Relaxed crystal structures

Dy2Mo2O7 (Fd-3m), relaxed in r2SCAN:
{"group": "Fd-3m", "origin": 2, "cell": {"a": 10.255}, "sites": [["Dy", "16c", 0, 0, 0], ["Mo", "16d", 0.5, 0.5, 0.5], ["O", "8a", 0.125, 0.125, 0.125], ["O", "48f", 0.4126, 0.125, 0.125]]}

Sr4Nb5O15 (C2/m), relaxed in r2SCAN:
{"group": "C2/m", "cell": {"a": 16.985, "b": 5.665, "c": 6.941, "beta": 105.77}, "sites": [["Sr", "4i", 0.197, 0, 0.3015], ["Sr", "4i", 0.4023, 0, 0.1082], ["Nb", "2a", 0, 0, 0], ["Nb", "4i", 0.1984, 0, 0.7963], ["Nb", "4i", 0.4021, 0, 0.6005], ["O", "2d", 0, 0.5, 0.5], ["O", "4e", 0.25, 0.25, 0], ["O", "4i", 0.1024, 0, 0.9078], ["O", "4i", 0.3007, 0, 0.7038], ["O", "8j", 0.0514, 0.2561, 0.1923], ["O", "8j", 0.1549, 0.256, 0.601]]}
